Relaxed surfaces of Pt3Au (P-3m1)

Miller indices refer to the conventional cell with roughly a = 5.6 Å, c = 13.9 Å. A slab's termination, or an adsorbate's site, needn't be the most stable one. Unless it was free, the lattice is the bulk crystal's, which may come from another functional.

A (0001) slab with H added as an adsorbate (Au18HPt54), relaxed in r2SCAN with the first 36 atoms held:
73
Lattice="0 9.7207 0 -8.4184 4.8604 0 0 0 25.7597" pbc="T T F"
Au -1.401 0.809 5.809
Au -2.806 3.242 5.809
Au -7.017 5.669 5.809
Au -4.207 5.669 5.809
Au -1.405 5.669 5.809
Au -5.612 8.103 5.809
Au 0 8.103 5.809
Au -7.014 10.53 5.809
Au -4.211 10.53 5.809
Pt -5.612 3.24 6.025
Pt 0 3.24 6.025
Pt -2.806 8.101 6.025
Pt 0 0 8.241
Pt -4.203 2.427 8.247
Pt -1.409 2.427 8.247
Pt -5.612 4.867 8.247
Pt -2.806 4.86 8.241
Pt 0 4.867 8.247
Pt -7.01 7.287 8.247
Pt -4.215 7.287 8.247
Pt -1.397 7.287 8.247
Pt -5.612 9.721 8.241
Pt -2.806 9.727 8.247
Pt -7.021 12.148 8.247
Pt -2.806 1.62 10.487
Pt 0 1.621 10.516
Pt -7.015 4.05 10.516
Pt -4.21 4.05 10.516
Pt -1.403 4.05 10.516
Pt -5.612 6.48 10.487
Pt -2.806 6.481 10.516
Pt 0 6.48 10.487
Pt -7.016 8.91 10.516
Pt -4.209 8.91 10.516
Pt -1.403 8.91 10.516
Pt -5.612 11.341 10.516
Pt -2.804 3.239 12.749
Pt -1.401 5.669 12.749
Pt -0.002 8.1 12.749
Pt -7.015 10.533 12.749
Pt -4.21 10.533 12.749
Pt -1.405 10.529 12.749
Pt -5.612 3.242 12.766
Pt -7.014 5.671 12.759
Pt -4.211 5.671 12.759
Pt -8.417 8.1 12.766
Pt -5.612 8.099 12.759
Pt -2.808 8.1 12.766
Pt -4.218 2.444 15.015
Pt -1.387 2.431 15.015
Pt -5.612 4.867 15.044
Pt -2.804 4.859 15.034
Pt -7.009 7.287 15.044
Pt -4.215 7.287 15.044
Pt -1.419 7.291 15.015
Pt -8.411 9.706 15.015
Pt -5.612 9.724 15.034
Pt -2.814 9.706 15.015
Pt -0.003 9.719 15.034
Pt -7.007 12.165 15.015
Pt -2.806 1.62 17.233
Pt 0 6.48 17.233
Pt -5.612 6.48 17.352
Au -0.008 1.619 17.475
Au -4.204 4.044 17.475
Au -1.404 4.051 17.464
Au -2.798 6.48 17.475
Au -7.019 8.918 17.475
Au -4.206 8.918 17.475
Au -1.402 8.911 17.464
Au -5.612 11.339 17.464
Au -7.02 13.765 17.475
H -5.612 6.48 18.903

A (0001) slab with H added as an adsorbate (Au18HPt54), relaxed in r2SCAN with the first 36 atoms held:
73
Lattice="0 9.7207 0 -8.4184 4.8604 0 0 0 25.7597" pbc="T T F"
Au -1.401 0.809 5.809
Au -2.806 3.242 5.809
Au -7.017 5.669 5.809
Au -4.207 5.669 5.809
Au -1.405 5.669 5.809
Au -5.612 8.103 5.809
Au 0 8.103 5.809
Au -7.014 10.53 5.809
Au -4.211 10.53 5.809
Pt -5.612 3.24 6.025
Pt 0 3.24 6.025
Pt -2.806 8.101 6.025
Pt 0 0 8.241
Pt -4.203 2.427 8.247
Pt -1.409 2.427 8.247
Pt -5.612 4.867 8.247
Pt -2.806 4.86 8.241
Pt 0 4.867 8.247
Pt -7.01 7.287 8.247
Pt -4.215 7.287 8.247
Pt -1.397 7.287 8.247
Pt -5.612 9.721 8.241
Pt -2.806 9.727 8.247
Pt -7.021 12.148 8.247
Pt -2.806 1.62 10.487
Pt 0 1.621 10.516
Pt -7.015 4.05 10.516
Pt -4.21 4.05 10.516
Pt -1.403 4.05 10.516
Pt -5.612 6.48 10.487
Pt -2.806 6.481 10.516
Pt 0 6.48 10.487
Pt -7.016 8.91 10.516
Pt -4.209 8.91 10.516
Pt -1.403 8.91 10.516
Pt -5.612 11.341 10.516
Pt -2.805 3.24 12.747
Pt -7.016 5.671 12.747
Pt -4.209 5.671 12.747
Pt -0.001 8.1 12.747
Pt -7.016 10.53 12.747
Pt -4.209 10.53 12.747
Pt -1.398 0.807 12.751
Pt -5.612 3.24 12.781
Pt 0 3.24 12.774
Pt -1.408 5.668 12.751
Pt -5.612 8.106 12.751
Pt -2.806 8.101 12.774
Pt -4.217 2.435 15.023
Pt -1.394 2.432 15.016
Pt -8.405 4.853 15.047
Pt -5.612 4.852 15.023
Pt -2.819 4.853 15.047
Pt -0.003 4.852 15.016
Pt -7.021 7.298 15.016
Pt -4.203 7.298 15.016
Pt -1.412 7.292 15.016
Pt -5.612 9.736 15.047
Pt -2.803 9.712 15.016
Pt -7.008 12.155 15.023
Pt -2.795 1.614 17.227
Pt -5.612 6.494 17.227
Pt -0.011 6.474 17.227
Au -0.003 1.625 17.47
Au -7.049 4.07 17.502
Au -4.175 4.07 17.502
Au -1.397 4.05 17.47
Au -2.803 6.486 17.47
Au -7.018 8.905 17.47
Au -4.206 8.905 17.47
Au -1.409 8.911 17.47
Au -5.612 11.302 17.502
H -5.612 3.24 18.361

A (0001) slab with S added as an adsorbate (Au18Pt54S), relaxed in r2SCAN with the first 36 atoms held:
73
Lattice="0 9.7207 0 -8.4184 4.8604 0 0 0 25.7597" pbc="T T F"
Au -1.401 0.809 5.809
Au -2.806 3.242 5.809
Au -7.017 5.669 5.809
Au -4.207 5.669 5.809
Au -1.405 5.669 5.809
Au -5.612 8.103 5.809
Au 0 8.103 5.809
Au -7.014 10.53 5.809
Au -4.211 10.53 5.809
Pt -5.612 3.24 6.025
Pt 0 3.24 6.025
Pt -2.806 8.101 6.025
Pt 0 0 8.241
Pt -4.203 2.427 8.247
Pt -1.409 2.427 8.247
Pt -5.612 4.867 8.247
Pt -2.806 4.86 8.241
Pt 0 4.867 8.247
Pt -7.01 7.287 8.247
Pt -4.215 7.287 8.247
Pt -1.397 7.287 8.247
Pt -5.612 9.721 8.241
Pt -2.806 9.727 8.247
Pt -7.021 12.148 8.247
Pt -2.806 1.62 10.487
Pt 0 1.621 10.516
Pt -7.015 4.05 10.516
Pt -4.21 4.05 10.516
Pt -1.403 4.05 10.516
Pt -5.612 6.48 10.487
Pt -2.806 6.481 10.516
Pt 0 6.48 10.487
Pt -7.016 8.91 10.516
Pt -4.209 8.91 10.516
Pt -1.403 8.91 10.516
Pt -5.612 11.341 10.516
Pt -1.395 0.805 12.745
Pt -4.199 5.667 12.743
Pt -7.007 10.523 12.743
Pt -5.595 3.23 12.762
Pt -2.795 3.236 12.752
Pt -7.006 5.664 12.75
Pt -1.392 5.682 12.756
Pt -8.412 8.093 12.78
Pt -5.616 8.085 12.756
Pt -2.796 8.099 12.78
Pt -4.2 10.523 12.752
Pt -8.408 12.956 12.75
Pt -4.167 2.406 15.048
Pt -1.38 2.405 15.035
Pt -8.393 4.846 15.03
Pt -5.573 4.826 15.001
Pt -2.778 4.848 15.018
Pt -4.173 7.283 15.005
Pt -8.394 9.693 15.005
Pt -5.588 9.703 15.018
Pt -2.773 9.713 15.035
Pt -6.966 12.134 15.001
Pt -7.017 7.264 15.056
Pt -1.381 7.305 15.056
Pt -5.512 6.455 17.224
Pt -8.346 11.267 17.224
Pt -2.844 1.642 17.298
Au -6.948 4.011 17.409
Au -1.343 4.033 17.428
Au -4.164 8.867 17.428
Au -4.18 4.042 17.488
Au -2.764 6.401 17.471
Au -8.234 6.496 17.511
Au -1.325 8.743 17.511
Au -6.926 8.914 17.471
Au -5.591 11.319 17.488
S -1.549 0.894 18.978

A (0001) slab with S added as an adsorbate (Au18Pt54S), relaxed in r2SCAN with the first 36 atoms held:
73
Lattice="0 9.7207 0 -8.4184 4.8604 0 0 0 25.7597" pbc="T T F"
Au -1.401 0.809 5.809
Au -2.806 3.242 5.809
Au -7.017 5.669 5.809
Au -4.207 5.669 5.809
Au -1.405 5.669 5.809
Au -5.612 8.103 5.809
Au 0 8.103 5.809
Au -7.014 10.53 5.809
Au -4.211 10.53 5.809
Pt -5.612 3.24 6.025
Pt 0 3.24 6.025
Pt -2.806 8.101 6.025
Pt 0 0 8.241
Pt -4.203 2.427 8.247
Pt -1.409 2.427 8.247
Pt -5.612 4.867 8.247
Pt -2.806 4.86 8.241
Pt 0 4.867 8.247
Pt -7.01 7.287 8.247
Pt -4.215 7.287 8.247
Pt -1.397 7.287 8.247
Pt -5.612 9.721 8.241
Pt -2.806 9.727 8.247
Pt -7.021 12.148 8.247
Pt -2.806 1.62 10.487
Pt 0 1.621 10.516
Pt -7.015 4.05 10.516
Pt -4.21 4.05 10.516
Pt -1.403 4.05 10.516
Pt -5.612 6.48 10.487
Pt -2.806 6.481 10.516
Pt 0 6.48 10.487
Pt -7.016 8.91 10.516
Pt -4.209 8.91 10.516
Pt -1.403 8.91 10.516
Pt -5.612 11.341 10.516
Pt -2.799 3.252 12.744
Pt -0.01 8.094 12.749
Pt -7.001 10.531 12.744
Pt -1.414 10.525 12.749
Pt -5.611 3.253 12.767
Pt -7.018 5.669 12.752
Pt -4.205 5.674 12.751
Pt -1.394 5.673 12.752
Pt -8.406 8.095 12.767
Pt -5.607 8.103 12.751
Pt -2.808 8.099 12.786
Pt -4.202 10.538 12.752
Pt -1.378 2.442 14.995
Pt -4.201 2.456 14.999
Pt -8.416 4.862 15.016
Pt -5.606 4.88 15.03
Pt -2.785 4.887 15.04
Pt -6.995 7.286 15.03
Pt -4.194 7.299 15.045
Pt -1.415 7.291 15.047
Pt -8.391 9.715 14.999
Pt -5.578 9.726 15.04
Pt -2.812 9.71 15.047
Pt -6.993 12.167 14.995
Pt -2.747 1.678 17.217
Pt -8.338 11.363 17.217
Pt -5.602 6.486 17.284
Au -4.144 4.064 17.43
Au -1.331 4.061 17.439
Au -6.971 8.961 17.43
Au -1.323 8.957 17.444
Au -5.567 11.398 17.439
Au -6.978 4.063 17.464
Au -8.389 6.506 17.464
Au -2.638 6.492 17.609
Au -4.115 9.05 17.609
S -4.435 7.16 19.077
